Relaxed surfaces of ErMoO4Cl (C2/m)

Miller indices refer to the conventional cell with roughly a = 10.2 Å, b = 7.3 Å, c = 6.9 Å, beta = 107.4°. A slab's termination, or an adsorbate's site, needn't be the most stable one. Unless it was free, the lattice is the bulk crystal's, which may come from another functional.

A (001) slab (4 Cl, 4 Er, 4 Mo and 16 O atoms), relaxed in r2SCAN+rVV10:
28
Lattice="6.1925 0 0 -2.0958 5.8271 0 0 0 28.6427" pbc="T T F"
O 4.477 1.206 7.737
Mo 4.344 1.299 9.406
Cl -0.804 4.919 9.507
O 2.918 2.302 9.792
O -0.272 1.872 10.131
O 2.243 5.45 10.131
Er 1.213 3.501 10.573
Er 6.167 0.018 11.723
O 1.486 1.647 12.158
O 3.05 3.871 12.158
O 4.377 1.277 12.328
Cl -0.025 4.371 12.703
Mo 3.02 2.23 12.877
O 6.101 0.065 14.033
O 2.978 2.26 14.61
Mo 6.058 0.095 15.766
Cl 0.815 3.781 15.939
O 4.702 1.048 16.315
O 1.4 0.678 16.485
O 3.932 4.281 16.485
Er 2.911 2.307 16.92
Er -0.423 4.651 18.07
O 3.158 0.453 18.512
O 4.739 2.702 18.512
O 6.161 0.022 18.85
Cl 1.594 3.233 19.135
Mo 4.734 1.025 19.237
O 4.601 1.119 20.906

A (31-1) slab (8 Cl, 8 Er, 8 Mo and 32 O atoms), relaxed in r2SCAN+rVV10:
56
Lattice="7.9565 0 0 1.2408 9.7326 0 0 0 28.1259" pbc="T T F"
O 7.262 4.129 7.75
Cl 3.048 7.512 8.025
O 5.773 1.776 8.587
O 0.667 1.803 8.772
Mo 8.135 3.517 9.057
O 1.682 4.51 9.187
O 3.324 0.941 9.611
Er 2.615 9.7 9.567
Mo 4.717 1.992 9.883
Er 3.27 5.659 9.912
O 4.34 3.757 10.088
Cl 8.233 8.662 10.249
O 7.162 3.716 10.549
O 3.685 8.11 10.829
O 5.543 1.636 11.465
O 2.061 5.927 11.649
O 4.904 5.876 11.664
Cl 1.108 0.957 11.969
Mo 4.612 7.568 12.228
Er 5.815 3.912 12.282
O 6.084 8.479 12.409
Er 6.605 0.147 12.708
O 7.498 5.346 12.821
Mo 1.039 6.18 13.054
Cl 3.412 3.2 13.215
O 8.78 7.921 13.341
O 6.991 2.514 13.571
O 3.625 7.675 13.671
O 5.234 0.551 14.455
O 1.867 5.712 14.555
O 0.078 0.305 14.785
Cl 5.446 5.025 14.911
Mo 7.819 2.046 15.072
O 1.361 2.88 15.305
Er 2.253 8.078 15.418
O 4.015 9.479 15.717
Er 3.044 4.313 15.844
Mo 4.247 0.658 15.898
Cl 7.751 7.269 16.157
O 3.954 2.349 16.461
O 6.798 2.299 16.477
O 3.316 6.589 16.661
O 5.173 0.115 17.297
O 1.696 4.51 17.577
Cl 1.867 9.296 17.877
O 4.519 4.469 18.038
Er 5.589 2.567 18.214
Mo 4.141 6.234 18.242
O 5.535 7.285 18.515
Er 7.485 8.258 18.559
O 7.176 3.716 18.939
Mo 0.723 4.709 19.069
O 8.192 6.423 19.354
O 3.085 6.449 19.538
Cl 5.811 0.713 20.101
O 1.597 4.096 20.376

A (20-1) slab (6 Cl, 6 Er, 6 Mo and 24 O atoms), relaxed in r2SCAN+rVV10:
42
Lattice="7.1231 0 0 -3.5616 7.1149 0 0 0 27.5321" pbc="T T F"
Cl 3.562 6.13 7.945
O 0 6.536 7.931
O 2.117 1.849 8.027
O 5.006 1.849 8.027
Er 0 1.591 8.19
O 0 3.759 8.392
Mo 3.562 1.976 9.046
Mo 0 5.353 9.152
O 3.562 3.594 9.716
O -1.376 5.582 10.3
O 1.376 5.582 10.3
O 3.562 0.863 10.418
Cl 0 1.211 10.639
Er 3.562 5.561 10.741
Er 0 6.482 12.17
O 3.562 4.14 12.432
Cl 0 3.853 12.597
O -2.195 6.56 12.653
O 2.195 6.56 12.653
O 3.562 1.393 13.179
Mo 3.562 3.024 13.781
Mo 3.562 6.882 13.752
O 0 1.399 14.353
O 2.195 3.346 14.879
O 4.928 3.346 14.879
Cl 0 6.053 14.935
O 3.562 5.767 15.1
Er 0 3.424 15.362
Er 3.562 4.345 16.791
Cl 3.562 1.581 16.893
O 0 1.928 17.115
O -1.376 4.325 17.233
O 1.376 4.325 17.233
O 3.562 6.312 17.816
Mo 0 4.553 18.38
Mo 0 0.816 18.486
O 0 6.148 19.14
Er 3.562 1.2 19.342
O 1.444 0.943 19.505
O 5.679 0.943 19.505
O 0 3.37 19.601
Cl 3.562 3.776 19.587

A (110) slab (4 Cl, 4 Er, 4 Mo and 16 O atoms), relaxed in r2SCAN+rVV10:
28
Lattice="6.1925 0 0 -1.6605 6.5397 0 0 0 26.6574" pbc="T T F"
Cl 0.267 5.559 7.178
O 3.267 6.525 8.231
O 5.026 2.781 9.029
Er 4.907 5.013 8.98
Mo 4.882 1.098 9.561
O 3.104 4.513 10.214
O 0.192 0.461 10.361
O 3.435 0.839 10.545
O 0.256 4.932 10.552
Mo 1.766 4.354 11.311
O 1.689 2.691 11.803
Er 1.698 0.465 12.019
O 1.886 5.496 12.676
Cl 5.68 1.535 13.337
Cl -1.148 5.005 13.32
O 2.646 1.044 13.982
Er 2.834 6.075 14.638
O 2.843 3.849 14.855
Mo 2.766 2.186 15.347
O 4.276 1.608 16.105
O 1.097 5.701 16.112
O 4.34 6.078 16.297
O 1.428 2.027 16.443
Mo -0.35 5.442 17.096
O -0.494 3.759 17.629
Er -0.375 1.527 17.677
O 1.265 0.015 18.427
Cl 4.265 0.981 19.479

A (001) slab (6 Cl, 6 Er, 6 Mo and 24 O atoms), relaxed in r2SCAN+rVV10 with the first 16 atoms held:
42
Lattice="6.1925 0 0 -2.0958 5.8271 0 0 0 35.0773" pbc="T T F"
O 6.163 0.02 14.075
O 2.915 2.304 14.568
Mo 6.059 0.094 15.807
Cl 0.764 3.816 16.004
O 4.679 1.064 16.271
O 1.376 0.698 16.547
O 3.906 4.296 16.547
Er 2.889 2.322 16.847
Er -0.439 4.662 18.23
O 3.171 0.459 18.53
O 4.737 2.688 18.53
O 6.06 0.093 18.806
Cl 1.686 3.168 19.073
Mo 4.68 1.063 19.271
O -0.464 4.68 20.509
O 4.576 1.137 21.003
O 4.497 1.192 7.719
Mo 4.358 1.29 9.387
Cl -0.803 4.918 9.503
O 2.931 2.293 9.774
O -0.267 1.867 10.122
O 2.25 5.447 10.122
Er 1.22 3.496 10.545
Er 6.179 0.01 11.735
O 1.503 1.632 12.118
O 3.07 3.86 12.118
O 4.401 1.259 12.362
Cl 0 4.354 12.687
Mo 3.026 2.226 12.843
Mo -0.576 4.758 22.234
Cl 2.451 2.63 22.39
O -1.951 5.725 22.716
O -0.619 3.124 22.96
O 0.947 5.352 22.96
Er 4.56 1.148 23.343
Er 1.23 3.489 24.532
O 0.201 1.537 24.955
O 2.718 5.118 24.955
O -0.48 4.691 25.303
Cl 3.254 2.066 25.575
Mo -1.907 5.695 25.69
O -2.046 5.792 27.359
